Relaxed structures from a DFT study of interstitial H in amorphous In-Zn oxide (In:Zn = 1:5)

They can include metastable forms and reference structures, such as a clean host or a free molecule. Learned potentials proposed many of the starting structures, and made any amorphous part.

A periodic cell (HIn12O78Zn60, charge -1), relaxed in HSE06:
151
Lattice="12.1805 0 0 0 12.1805 0 0 0 12.1805" pbc="T T T"
O 4.858 10.494 0.261
Zn 1.158 11.971 0.274
O 9.455 1.372 0.374
O 0.894 1.775 0.751
Zn 4.975 2.717 0.76
Zn 9.036 9.136 0.937
Zn 6.609 10.856 0.878
O 8.713 7.184 1.037
Zn 7.676 1.103 1.077
In 1.202 4.159 1.235
O 1.063 6.27 1.238
O 4.272 0.951 1.272
O 11.163 3.891 1.308
Zn 2.951 6.679 1.304
Zn 10.681 6.949 1.259
In 11.069 1.768 1.42
Zn 7.681 4.489 1.445
O 11.074 8.958 1.422
O 6.748 2.709 1.565
O 3.327 3.584 1.597
O 4.088 8.215 1.594
O 6.073 5.696 1.686
Zn 0.937 9.049 1.687
O 1.816 10.822 1.683
Zn 3.679 10.161 1.752
O 7.323 9.329 1.902
Zn 2.664 1.748 2.033
Zn 7.048 7.354 2.157
O 6.802 12.052 2.521
O 9.528 11.414 2.608
Zn 4.665 4.713 2.745
O 10.836 6.331 3.085
Zn 10.811 10.051 3.111
Zn 5.02 0.27 3.15
O 8.527 4.225 3.199
Zn 10.487 4.371 3.185
O 0.982 4.247 3.338
O 3.313 5.947 3.273
Zn 0.634 6.308 3.283
O 1.629 8.154 3.326
O 11.058 1.806 3.433
Zn 7.147 2.626 3.455
Zn 3.686 7.846 3.537
In 7.882 10.512 3.597
O 3.95 10.82 3.574
Zn 1.91 11.265 3.628
O 1.99 1.097 3.687
Zn 9.689 0.564 4.021
O 5.781 3.915 4.14
O 7.444 6.965 4.053
Zn 9.44 7.15 4.147
O 0.202 10.377 4.146
O 9.43 9.117 4.225
In 0.542 2.581 4.475
Zn 7.315 5.114 4.561
O 8.138 1.612 4.7
Zn 2.488 5.102 4.895
O 4.911 0.949 5.017
O 10.965 3.937 5.187
O 4.557 8.252 5.167
O 0.886 6.342 5.335
In 0.963 8.549 5.265
O 6.769 10.067 5.291
Zn 4.747 10.295 5.281
Zn 6.514 8.037 5.37
O 2.619 3.143 5.582
Zn 4.641 3.498 5.623
O 10.029 11.764 5.64
In 2.887 0.946 5.732
O 2.103 11.149 5.809
In 9.278 2.945 5.894
In 12.099 11.466 5.99
O 0.542 1.316 6.094
O 9.981 6.959 6.056
Zn 9.799 9.058 6.124
Zn 6.44 1.118 6.257
O 8.088 4.646 6.333
O 3.969 5.308 6.296
In 11.569 5.497 6.496
O 11.734 9.293 6.579
Zn 3.789 7.219 6.67
H 7.847 2.183 6.959
O 2.174 8.294 6.97
O 7.103 7.599 7.143
O 5.445 2.693 7.217
Zn 2.829 10.144 7.344
Zn 6.9 10.249 7.319
O 4.719 10.46 7.278
In 9.341 0.03 7.566
O 10.132 2.119 7.623
Zn 2.379 3.359 7.569
In 8.639 6.265 7.574
Zn 12.064 2.138 7.743
O 0.575 4.057 7.723
O 7.24 12.175 7.684
O 2.879 1.233 7.811
Zn 7.152 3.46 7.833
O 9.113 9.921 7.804
O 11.427 11.701 8.014
Zn 4.798 4.956 8.12
Zn 11.062 9.874 8.348
O 10.609 5.703 8.388
O 4.413 6.859 8.523
Zn 1.028 8.329 8.607
Zn 4.498 1.826 8.725
O 6.711 5.172 8.844
O 1.667 10.311 8.896
O 3.616 3.684 9.033
Zn 2 0.116 9.143
In 6.293 7.494 9.097
O 6.639 9.588 9.232
Zn 4.926 10.548 9.283
O 0.575 1.427 9.463
Zn 0.111 4.823 9.478
Zn 9.576 2.404 9.58
O 7.622 2.517 9.575
O 1.291 6.628 9.626
O 8.568 7.342 9.617
O 9.425 0.378 9.721
O 11.522 8.681 9.691
Zn 8.527 9.417 9.681
Zn 7.115 0.591 9.823
Zn 10.53 7.046 9.818
Zn 11.421 0.075 9.873
O 5.094 0.329 9.858
Zn 3.183 7.182 9.953
O 3.899 9.036 10.263
O 11.002 3.44 10.393
Zn 6.934 4.014 10.538
Zn 3.285 4.32 10.825
Zn 2.246 9.932 10.771
Zn 0.518 2.491 11.001
O 2.491 11.89 11.043
O 6.22 7.296 11.24
O 1.411 4.159 11.286
O 5.192 3.891 11.423
O 9.38 9.85 11.36
Zn 8.134 6.702 11.453
Zn 0.776 6.871 11.523
Zn 11.444 9.579 11.547
O 3.484 6.184 11.633
O 11.009 6.335 11.578
O 11.613 11.555 11.644
Zn 9.355 11.831 11.6
Zn 4.316 0.035 11.668
O 7.321 12.072 11.723
Zn 10.247 4.481 11.833
O 8.285 4.746 11.783
Zn 4.915 8.618 11.912
O 1.132 8.8 11.901
Zn 5.341 5.761 12.084

A periodic cell (HIn12O78Zn60, charge -1), relaxed in r2SCAN:
151
Lattice="12.1805 0 0 0 12.1805 0 0 0 12.1805" pbc="T T T"
O 4.912 10.511 0.224
Zn 1.138 11.989 0.236
O 9.464 1.396 0.355
O 0.902 1.767 0.763
Zn 5.019 2.677 0.838
Zn 8.985 9.138 0.865
Zn 6.643 10.876 0.879
O 8.693 7.186 1.026
Zn 7.724 1.094 1.129
O 1.117 6.265 1.23
Zn 10.665 6.999 1.202
O 4.297 0.908 1.276
In 1.261 4.141 1.259
Zn 3.015 6.666 1.287
O 11.175 3.87 1.355
O 11.034 9.006 1.376
In 11.07 1.724 1.458
Zn 7.744 4.454 1.555
O 4.148 8.209 1.554
Zn 0.904 9.072 1.65
Zn 3.654 10.131 1.635
O 1.817 10.824 1.604
O 6.793 2.69 1.671
O 3.378 3.54 1.675
O 6.135 5.649 1.725
O 7.315 9.326 1.904
Zn 2.672 1.698 1.995
Zn 7.038 7.35 2.169
O 9.458 11.439 2.628
O 6.81 12.07 2.553
Zn 4.693 4.698 2.765
O 10.888 6.398 2.999
Zn 4.978 0.166 3.081
Zn 10.764 10.073 3.058
Zn 10.539 4.475 3.192
Zn 0.68 6.379 3.233
O 3.388 6.001 3.253
O 1.651 8.224 3.278
O 8.575 4.156 3.382
O 1.077 4.258 3.355
O 11.14 1.539 3.46
Zn 3.71 7.936 3.5
O 3.921 10.71 3.487
Zn 7.107 2.58 3.564
In 7.851 10.473 3.629
Zn 1.931 11.206 3.556
O 2.051 1.024 3.663
O 0.176 10.431 4.04
Zn 9.597 0.561 4.08
O 7.431 7.002 4.084
Zn 9.493 7.195 4.143
O 5.789 3.924 4.21
O 9.461 9.118 4.295
In 0.619 2.502 4.395
Zn 7.283 5.172 4.646
Zn 2.529 5.079 4.808
O 4.898 0.609 5.025
O 8.059 1.653 4.954
O 11.148 3.75 5.042
O 0.983 6.39 5.244
O 4.444 8.335 5.201
In 1.02 8.644 5.239
O 6.716 10.093 5.33
Zn 4.686 10.426 5.306
Zn 6.408 8.091 5.365
O 2.695 3.08 5.556
O 9.937 6.047 5.629
O 9.931 11.659 5.635
In 2.894 0.856 5.725
Zn 4.647 3.599 5.723
In 9.308 3.173 5.758
O 2.109 11.004 5.784
In 12.061 11.51 5.863
O 0.598 1.278 6.08
Zn 6.389 1.04 6.184
Zn 9.754 9.467 6.213
O 3.884 5.333 6.341
In 11.762 5.338 6.352
O 7.938 4.553 6.512
O 11.739 9.409 6.514
Zn 3.74 7.264 6.677
O 5.578 2.614 7.135
O 6.883 7.357 7.059
O 2.03 8.222 7.084
H 9.708 8.068 7.222
In 8.76 6.535 7.271
O 4.672 10.476 7.333
Zn 2.794 10.047 7.429
Zn 6.842 10.375 7.378
O 9.97 2.212 7.516
In 9.302 0.073 7.59
Zn 2.368 3.231 7.554
O 7.186 0.189 7.713
Zn 11.956 2.05 7.688
O 0.57 3.917 7.679
O 2.947 1.235 7.786
O 8.85 10.174 7.814
O 11.402 11.821 7.949
Zn 7.018 3.636 7.95
Zn 4.607 5.059 8.224
O 11.303 6.163 8.269
Zn 0.679 7.57 8.369
Zn 11.949 10.032 8.379
O 4.324 6.969 8.529
Zn 4.593 1.81 8.681
O 1.624 10.528 8.89
O 3.612 3.605 9.031
O 6.421 5.164 9.075
In 6.299 7.405 9.089
Zn 2.064 0.25 9.183
O 6.605 9.519 9.252
Zn 4.917 10.521 9.334
O 0.545 1.474 9.44
Zn 0.199 4.808 9.437
O 7.626 2.592 9.517
Zn 9.576 2.493 9.564
O 8.558 7.244 9.571
O 11.577 8.695 9.638
Zn 8.563 9.423 9.584
O 9.432 0.501 9.735
Zn 7.121 0.651 9.823
O 1.422 6.437 9.755
Zn 10.479 7.12 9.801
Zn 11.4 0.107 9.853
O 5.121 0.335 9.859
Zn 3.18 7.255 10.032
O 11.005 3.542 10.331
O 3.839 9.098 10.313
Zn 6.921 3.988 10.644
Zn 2.152 9.958 10.721
Zn 3.324 4.285 10.837
Zn 0.505 2.501 10.998
O 2.507 11.938 11.049
O 1.467 4.092 11.336
O 6.244 7.286 11.272
O 9.367 9.85 11.299
Zn 8.141 6.655 11.442
O 5.19 3.824 11.506
O 10.991 6.362 11.549
Zn 0.771 6.859 11.543
Zn 11.423 9.569 11.481
O 3.551 6.14 11.642
O 11.594 11.557 11.608
Zn 9.354 11.844 11.571
Zn 4.34 0.05 11.651
O 7.335 12.117 11.727
Zn 10.284 4.489 11.869
O 8.312 4.698 11.867
Zn 4.987 8.638 11.88
O 1.102 8.796 11.879
Zn 5.391 5.734 12.116

A periodic cell (HIn12O78Zn60, charge -1), relaxed in HSE06:
151
Lattice="12.1805 0 0 0 12.1805 0 0 0 12.1805" pbc="T T T"
O 4.905 10.505 0.231
Zn 1.132 11.983 0.239
O 9.477 1.368 0.384
O 0.886 1.757 0.768
Zn 5.016 2.683 0.856
Zn 8.993 9.132 0.857
Zn 6.632 10.88 0.88
O 8.698 7.184 1.018
Zn 7.725 1.084 1.137
O 1.114 6.259 1.229
Zn 10.669 7.004 1.198
O 4.289 0.913 1.274
O 11.175 3.877 1.342
In 1.26 4.146 1.266
Zn 3.006 6.668 1.283
O 11.03 9.008 1.388
In 11.072 1.753 1.462
Zn 7.727 4.452 1.543
O 4.127 8.212 1.564
Zn 0.896 9.08 1.649
O 1.815 10.822 1.613
O 6.795 2.681 1.68
O 3.374 3.547 1.687
O 6.126 5.655 1.718
Zn 3.658 10.138 1.655
O 7.323 9.324 1.893
Zn 2.668 1.706 1.998
Zn 7.056 7.343 2.167
O 6.804 12.051 2.554
O 9.443 11.429 2.657
Zn 4.698 4.717 2.78
O 10.89 6.392 2.992
Zn 4.981 0.178 3.093
Zn 10.757 10.072 3.078
Zn 10.539 4.471 3.193
Zn 0.679 6.37 3.232
O 1.047 4.235 3.349
O 3.361 5.989 3.257
O 1.632 8.224 3.293
O 8.575 4.173 3.363
O 11.118 1.574 3.454
Zn 3.682 7.917 3.506
O 3.922 10.726 3.504
Zn 7.118 2.62 3.573
In 7.841 10.457 3.616
Zn 1.925 11.214 3.563
O 2.036 1.034 3.665
Zn 9.603 0.558 4.087
O 7.439 7.003 4.08
Zn 9.5 7.2 4.127
O 0.173 10.429 4.056
O 5.8 3.954 4.224
O 9.45 9.12 4.308
In 0.6 2.494 4.395
Zn 7.321 5.174 4.658
Zn 2.515 5.066 4.819
O 4.892 0.687 5.014
O 8.07 1.673 4.953
O 11.131 3.751 5.059
O 0.971 6.378 5.248
O 4.452 8.31 5.194
In 0.995 8.627 5.238
O 6.716 10.085 5.314
Zn 4.687 10.387 5.301
Zn 6.415 8.081 5.367
O 2.694 3.081 5.548
O 9.959 6.091 5.633
O 9.954 11.679 5.65
In 2.894 0.869 5.715
Zn 4.65 3.59 5.721
In 9.32 3.144 5.787
O 2.105 11.035 5.781
In 12.069 11.51 5.872
O 0.589 1.28 6.07
Zn 6.391 1.058 6.186
Zn 9.763 9.475 6.215
In 11.755 5.333 6.347
O 3.87 5.318 6.353
O 7.993 4.555 6.525
O 11.744 9.408 6.51
Zn 3.732 7.251 6.677
O 5.59 2.633 7.147
O 6.898 7.334 7.055
O 2.023 8.222 7.063
In 8.782 6.566 7.256
H 9.744 8.073 7.308
O 4.665 10.474 7.318
Zn 2.781 10.053 7.404
Zn 6.847 10.386 7.367
O 9.976 2.194 7.526
Zn 2.373 3.238 7.546
In 9.313 0.061 7.598
O 7.202 0.191 7.7
Zn 11.965 2.046 7.686
O 0.569 3.916 7.664
O 2.944 1.24 7.773
O 8.852 10.176 7.808
Zn 7.032 3.656 7.951
O 11.408 11.814 7.952
Zn 4.604 5.057 8.229
O 11.315 6.152 8.259
Zn 0.686 7.554 8.369
Zn 11.968 10.03 8.371
O 4.337 6.971 8.525
Zn 4.585 1.813 8.674
O 1.635 10.533 8.88
O 3.604 3.608 9.036
O 6.415 5.163 9.079
In 6.307 7.391 9.079
Zn 2.059 0.256 9.179
O 6.602 9.499 9.224
Zn 4.92 10.506 9.318
O 0.545 1.48 9.445
Zn 0.194 4.804 9.418
O 7.629 2.593 9.514
Zn 9.576 2.487 9.558
O 8.56 7.239 9.574
O 11.593 8.687 9.624
Zn 8.555 9.407 9.573
O 9.437 0.497 9.734
Zn 7.117 0.654 9.824
O 1.43 6.426 9.755
Zn 10.484 7.122 9.781
Zn 11.402 0.115 9.851
O 5.118 0.33 9.853
Zn 3.192 7.247 10.026
O 11.006 3.542 10.328
O 3.834 9.095 10.31
Zn 6.918 3.978 10.642
Zn 2.152 9.961 10.712
Zn 3.325 4.28 10.849
Zn 0.501 2.507 11.005
O 2.499 11.936 11.048
O 6.236 7.288 11.259
O 9.366 9.843 11.29
O 1.478 4.079 11.363
Zn 8.131 6.653 11.439
O 5.193 3.823 11.515
O 10.991 6.37 11.539
Zn 0.768 6.861 11.537
Zn 11.422 9.566 11.47
Zn 4.329 0.036 11.649
O 3.551 6.143 11.644
O 11.601 11.543 11.591
Zn 9.356 11.839 11.565
O 7.34 12.115 11.73
Zn 10.286 4.502 11.855
O 8.309 4.697 11.86
Zn 4.965 8.631 11.883
O 1.1 8.796 11.877
Zn 5.389 5.736 12.108

A periodic cell (HIn12O78Zn60, charge -1), relaxed in r2SCAN:
151
Lattice="12.1805 0 0 0 12.1805 0 0 0 12.1805" pbc="T T T"
O 4.932 10.551 0.334
Zn 1.2 12.04 0.272
O 9.393 1.461 0.354
O 0.95 1.832 0.757
Zn 4.99 2.716 0.772
Zn 6.719 10.887 0.872
O 8.765 7.158 1.037
Zn 9.03 9.111 1.026
Zn 7.643 1.186 1.109
In 1.226 4.161 1.227
O 1.083 6.313 1.189
Zn 10.77 6.963 1.195
O 4.281 0.953 1.295
In 11.097 1.682 1.35
O 11.173 3.872 1.293
Zn 2.992 6.669 1.318
Zn 7.691 4.492 1.446
O 11.078 8.992 1.461
O 3.357 3.583 1.604
O 4.115 8.227 1.56
Zn 0.953 9.013 1.628
O 6.723 2.753 1.663
O 6.093 5.703 1.704
Zn 3.625 10.161 1.682
O 1.762 10.827 1.68
Zn 2.662 1.748 2.039
O 7.309 9.341 1.961
Zn 7.04 7.369 2.137
O 6.846 12.114 2.563
Zn 4.644 4.688 2.72
O 9.575 11.491 2.67
O 10.847 6.343 3.044
Zn 4.991 0.179 3.069
Zn 10.445 4.38 3.109
O 8.498 4.228 3.215
Zn 0.651 6.338 3.247
Zn 10.831 10.086 3.153
O 1.071 4.297 3.332
O 3.379 6.006 3.293
O 1.671 8.175 3.274
O 11.092 1.746 3.385
Zn 3.759 7.929 3.51
O 3.894 10.743 3.523
Zn 7.179 2.613 3.556
In 7.926 10.555 3.634
Zn 1.922 11.227 3.631
O 2.003 1.072 3.704
O 7.425 6.991 4.048
Zn 9.658 0.672 4.103
O 5.705 3.856 4.124
Zn 9.432 7.15 4.1
O 9.458 9.11 4.236
O 0.214 10.295 4.267
In 0.539 2.626 4.419
Zn 7.177 5.142 4.467
Zn 2.523 5.144 4.889
O 8.112 1.712 4.988
O 10.969 3.946 5.037
O 4.896 0.552 5.054
O 4.565 8.374 5.162
O 0.9 6.366 5.287
Zn 6.526 8.131 5.34
In 1.107 8.545 5.263
O 6.785 10.138 5.312
Zn 4.777 10.489 5.301
O 2.686 3.18 5.6
O 10.057 11.679 5.58
In 2.897 0.964 5.738
Zn 4.67 3.638 5.717
O 2.098 11.109 5.892
In 12.12 11.578 5.942
O 0.567 1.372 6.057
In 9.333 3.177 6.082
O 9.85 6.936 6.05
Zn 6.452 0.986 6.157
Zn 9.681 9.058 6.162
O 7.691 4.487 6.256
O 3.99 5.4 6.363
In 11.495 5.528 6.381
Zn 3.974 7.339 6.693
O 11.694 8.919 6.738
O 2.209 8.218 7.034
O 5.527 2.521 7.086
O 6.989 7.57 7.125
H 11.556 8.044 7.16
O 4.766 10.402 7.349
Zn 2.883 10.066 7.422
Zn 6.926 10.269 7.373
In 8.45 6.144 7.513
O 10.039 1.91 7.563
Zn 2.325 3.369 7.596
O 0.49 3.951 7.625
In 9.376 12.016 7.551
O 7.268 0.093 7.672
Zn 12.01 2.053 7.715
O 9.918 4.662 7.744
O 8.933 9.912 7.68
O 2.856 1.309 7.82
Zn 6.968 3.522 7.847
O 11.493 11.615 7.974
Zn 4.741 5.135 8.228
O 11.803 6.555 8.331
Zn 12.122 9.866 8.524
O 4.449 7.022 8.61
Zn 1.379 7.262 8.618
Zn 4.534 1.842 8.671
O 6.658 5.218 8.889
O 1.726 10.462 8.925
O 3.67 3.707 8.992
Zn 11.464 4.64 9.022
Zn 2.064 0.23 9.217
In 6.37 7.637 9.16
O 6.78 9.691 9.349
Zn 5.003 10.575 9.341
O 7.583 2.539 9.434
O 0.505 1.424 9.47
Zn 9.514 2.328 9.509
O 8.671 7.255 9.552
Zn 8.847 9.469 9.635
O 9.402 0.318 9.719
Zn 7.093 0.583 9.744
O 5.083 0.367 9.823
Zn 10.648 7.246 9.794
O 10.979 9.13 9.815
Zn 11.375 0.04 9.889
Zn 3.202 7.362 10.082
O 10.882 3.411 10.376
O 3.991 9.162 10.368
Zn 6.98 4.014 10.535
Zn 3.351 4.331 10.82
Zn 2.25 9.942 10.781
Zn 0.562 2.661 10.865
O 2.55 11.922 11.078
O 1.499 4.213 11.319
O 6.311 7.333 11.292
O 5.243 3.886 11.431
Zn 8.23 6.717 11.419
Zn 0.919 6.857 11.387
O 11.119 6.355 11.487
O 9.176 9.991 11.54
O 3.56 6.194 11.638
Zn 9.225 11.915 11.633
Zn 4.41 0.059 11.672
O 7.176 0.066 11.724
Zn 11.329 9.727 11.675
O 11.592 11.703 11.736
O 8.309 4.744 11.784
O 1.041 8.842 11.834
Zn 10.27 4.516 11.86
Zn 5.059 8.684 11.975
Zn 5.412 5.777 12.081

A periodic cell (HIn12O78Zn60, charge -1), relaxed in HSE06:
151
Lattice="12.1805 0 0 0 12.1805 0 0 0 12.1805" pbc="T T T"
O 4.927 10.55 0.335
Zn 1.183 12.03 0.275
O 9.415 1.439 0.387
O 0.929 1.823 0.765
Zn 4.989 2.723 0.788
Zn 6.707 10.895 0.876
O 8.766 7.166 1.025
Zn 9.03 9.117 1.019
Zn 7.65 1.175 1.113
In 1.229 4.163 1.227
O 1.084 6.301 1.192
Zn 10.763 6.976 1.2
O 4.273 0.958 1.291
O 11.173 3.886 1.29
Zn 2.985 6.675 1.317
In 11.096 1.725 1.371
Zn 7.672 4.486 1.443
O 11.075 8.998 1.473
O 3.355 3.589 1.615
O 4.1 8.232 1.563
Zn 0.941 9.028 1.636
O 6.727 2.74 1.668
O 6.085 5.708 1.701
Zn 3.627 10.165 1.692
O 1.76 10.831 1.693
Zn 2.659 1.754 2.04
O 7.314 9.34 1.956
Zn 7.063 7.361 2.14
O 6.843 12.099 2.565
Zn 4.641 4.703 2.733
O 9.558 11.475 2.701
O 10.849 6.348 3.046
Zn 4.993 0.183 3.073
Zn 10.447 4.393 3.115
O 8.5 4.236 3.207
Zn 0.654 6.323 3.245
Zn 10.823 10.082 3.181
O 1.053 4.275 3.321
O 3.357 6.002 3.299
O 1.656 8.173 3.284
O 11.09 1.75 3.392
Zn 3.742 7.922 3.515
O 3.899 10.747 3.53
Zn 7.183 2.637 3.563
In 7.916 10.537 3.625
Zn 1.928 11.23 3.646
O 2.002 1.082 3.709
O 7.435 6.99 4.049
Zn 9.657 0.667 4.111
O 5.71 3.875 4.131
Zn 9.441 7.154 4.115
O 9.45 9.108 4.255
O 0.215 10.285 4.293
In 0.534 2.618 4.412
Zn 7.195 5.143 4.475
Zn 2.518 5.143 4.907
O 8.121 1.726 4.988
O 10.965 3.945 5.046
O 4.894 0.577 5.051
O 4.583 8.361 5.151
O 0.882 6.351 5.29
Zn 6.537 8.128 5.346
In 1.074 8.52 5.259
O 6.793 10.137 5.306
Zn 4.787 10.479 5.297
O 2.699 3.181 5.599
O 10.08 11.696 5.593
In 2.905 0.979 5.733
Zn 4.678 3.64 5.723
O 2.099 11.152 5.883
In 12.132 11.597 5.941
O 0.565 1.385 6.049
In 9.341 3.174 6.079
O 9.855 6.922 6.061
Zn 6.456 0.995 6.157
Zn 9.688 9.05 6.177
O 7.712 4.478 6.261
O 3.986 5.4 6.369
In 11.488 5.517 6.386
Zn 3.977 7.342 6.685
O 11.692 8.89 6.743
O 2.206 8.222 6.996
O 5.536 2.529 7.094
O 7.012 7.553 7.125
H 11.556 8.021 7.172
O 4.755 10.403 7.339
Zn 2.866 10.074 7.392
Zn 6.935 10.284 7.369
In 8.459 6.132 7.514
In 9.385 12.021 7.549
O 10.036 1.913 7.555
Zn 2.332 3.366 7.594
O 0.495 3.953 7.62
O 7.284 0.097 7.666
Zn 12.008 2.058 7.708
O 9.919 4.659 7.746
O 8.941 9.927 7.681
O 2.86 1.312 7.812
Zn 6.978 3.524 7.854
O 11.499 11.615 7.96
Zn 4.739 5.145 8.231
O 11.801 6.548 8.322
Zn 12.115 9.865 8.507
O 4.469 7.036 8.599
Zn 1.388 7.239 8.587
Zn 4.532 1.842 8.667
O 6.66 5.213 8.886
O 1.722 10.463 8.906
O 3.671 3.715 8.994
Zn 11.472 4.631 9.016
In 6.385 7.633 9.148
Zn 2.052 0.23 9.207
O 6.777 9.677 9.329
Zn 5.005 10.568 9.325
O 7.583 2.539 9.441
O 0.504 1.432 9.463
Zn 9.513 2.329 9.497
O 8.671 7.247 9.546
Zn 8.848 9.465 9.63
O 9.414 0.323 9.71
O 5.083 0.364 9.826
Zn 7.094 0.587 9.754
Zn 10.649 7.248 9.785
O 10.987 9.124 9.806
Zn 11.381 0.043 9.874
Zn 3.225 7.369 10.073
O 10.882 3.41 10.375
O 3.983 9.173 10.368
Zn 6.974 4.012 10.536
Zn 3.348 4.333 10.824
Zn 2.236 9.943 10.761
Zn 0.545 2.645 10.883
O 2.529 11.92 11.074
O 1.506 4.183 11.337
O 6.3 7.333 11.275
O 5.243 3.889 11.44
Zn 8.215 6.712 11.415
Zn 0.908 6.865 11.402
O 11.113 6.36 11.485
O 9.185 9.985 11.532
O 3.552 6.199 11.638
Zn 9.248 11.915 11.624
Zn 4.381 0.046 11.67
O 7.205 0.057 11.727
Zn 11.329 9.719 11.666
O 11.596 11.683 11.709
Zn 10.27 4.524 11.85
O 8.305 4.744 11.785
O 1.044 8.841 11.84
Zn 5.039 8.683 11.971
Zn 5.403 5.783 12.079

A periodic cell (In12O78Zn60), relaxed in r2SCAN:
150
Lattice="12.1805 0 0 0 12.1805 0 0 0 12.1805" pbc="T T T"
Zn 5.212 5.808 0.009
O 4.829 10.534 0.311
Zn 1.133 12.002 0.284
O 9.362 1.395 0.397
Zn 2.541 7.175 0.694
O 0.804 1.777 0.778
Zn 4.896 2.775 0.789
Zn 8.987 9.036 0.93
Zn 6.62 10.85 0.877
Zn 7.575 1.154 1.084
In 1.12 4.231 1.124
O 8.791 7.101 1.083
O 11.056 3.935 1.243
O 0.899 6.322 1.186
Zn 10.864 6.852 1.235
O 4.196 0.998 1.284
O 11.077 8.963 1.348
In 10.969 1.82 1.477
Zn 7.631 4.476 1.549
O 3.977 8.175 1.499
O 6.658 2.73 1.637
O 3.225 3.642 1.59
Zn 0.863 9.09 1.699
O 1.773 10.819 1.665
O 5.986 5.701 1.774
Zn 3.638 10.128 1.773
O 7.289 9.285 1.911
Zn 2.575 1.814 2.034
Zn 7.073 7.298 2.182
O 6.771 12.059 2.53
O 9.52 11.421 2.593
Zn 4.457 4.765 2.803
Zn 4.952 0.288 3.085
Zn 10.775 10.031 3.106
O 0.73 4.22 3.231
Zn 10.558 4.455 3.165
Zn 0.892 6.231 3.233
O 10.978 6.397 3.154
O 8.552 4.131 3.302
O 1.604 8.13 3.292
Zn 3.682 7.675 3.386
O 10.906 1.867 3.519
Zn 6.999 2.561 3.528
O 3.067 5.854 3.562
In 7.885 10.501 3.589
O 3.877 10.853 3.563
Zn 1.864 11.323 3.59
O 1.916 1.136 3.695
Zn 9.613 0.531 4.038
O 5.699 3.94 4.132
O 7.555 6.9 4.057
O 0.172 10.418 4.111
Zn 9.53 7.156 4.156
O 9.46 9.12 4.298
In 0.504 2.623 4.506
Zn 7.258 5.075 4.568
O 4.827 1.009 4.936
O 7.95 1.559 4.87
O 4.746 8.225 4.885
O 10.984 3.973 5.218
In 1.054 8.684 5.188
Zn 4.734 10.232 5.198
Zn 2.513 5.156 5.27
Zn 6.702 8.111 5.279
O 6.766 10.125 5.283
O 10.006 11.754 5.628
In 2.834 0.94 5.724
In 9.303 2.908 5.707
O 2.569 3.184 5.67
Zn 4.65 3.452 5.666
O 2.041 11.129 5.831
O 0.946 6.34 5.855
In 12.053 11.47 6.01
O 0.469 1.335 6.135
O 9.84 6.918 6.134
Zn 6.349 0.94 6.167
Zn 9.867 9.013 6.258
O 7.999 4.43 6.381
O 4.162 5.311 6.361
Zn 4.279 7.282 6.507
In 11.382 5.461 6.613
O 11.823 9.2 6.604
O 2.519 8.329 6.68
O 5.579 2.546 7.147
O 6.87 7.493 7.105
O 4.746 10.473 7.201
Zn 6.9 10.264 7.312
Zn 2.861 10.141 7.371
O 9.902 2.064 7.539
In 8.431 6.185 7.61
Zn 1.56 7.001 7.633
In 9.328 12.031 7.589
O 7.22 0.077 7.665
Zn 11.873 2.145 7.743
Zn 2.254 3.241 7.678
O 8.916 9.871 7.72
O 2.878 1.254 7.807
O 0.468 4.008 7.821
Zn 7.099 3.458 7.867
O 11.381 11.494 8.055
Zn 4.783 5.028 8.206
O 10.387 5.595 8.471
O 4.365 6.946 8.482
Zn 12.083 9.693 8.482
Zn 4.541 1.829 8.679
O 6.685 5.198 8.88
O 1.698 10.416 8.885
O 3.647 3.658 8.988
Zn 1.988 0.198 9.164
In 6.227 7.602 9.169
Zn 4.915 10.615 9.239
O 6.624 9.673 9.268
O 0.464 1.399 9.415
O 1.305 6.51 9.399
O 7.556 2.534 9.528
Zn 9.5 2.362 9.562
Zn 0.032 4.707 9.617
O 8.435 7.39 9.644
Zn 8.58 9.471 9.623
O 9.353 0.352 9.725
Zn 10.363 7.072 9.72
O 5.052 0.344 9.839
Zn 7.069 0.581 9.777
Zn 3.139 7.317 9.907
Zn 11.35 12.178 9.856
O 11.434 8.667 9.951
O 3.935 9.107 10.234
O 10.901 3.339 10.427
Zn 6.862 4.014 10.577
Zn 2.27 9.993 10.748
Zn 3.236 4.311 10.769
Zn 0.418 2.376 11.028
Zn 0.446 7.274 11.027
O 2.475 11.949 11.056
O 1.352 4.068 11.179
O 6.18 7.307 11.317
O 9.196 9.925 11.413
O 5.127 3.933 11.452
O 3.437 6.186 11.461
O 10.971 6.284 11.452
Zn 8.088 6.699 11.502
Zn 11.219 9.687 11.615
Zn 9.224 11.885 11.627
Zn 4.322 0.077 11.682
O 11.587 11.582 11.657
O 7.186 12.153 11.723
Zn 10.114 4.463 11.794
O 8.175 4.738 11.846
O 1.414 8.691 11.93
Zn 4.971 8.704 11.901
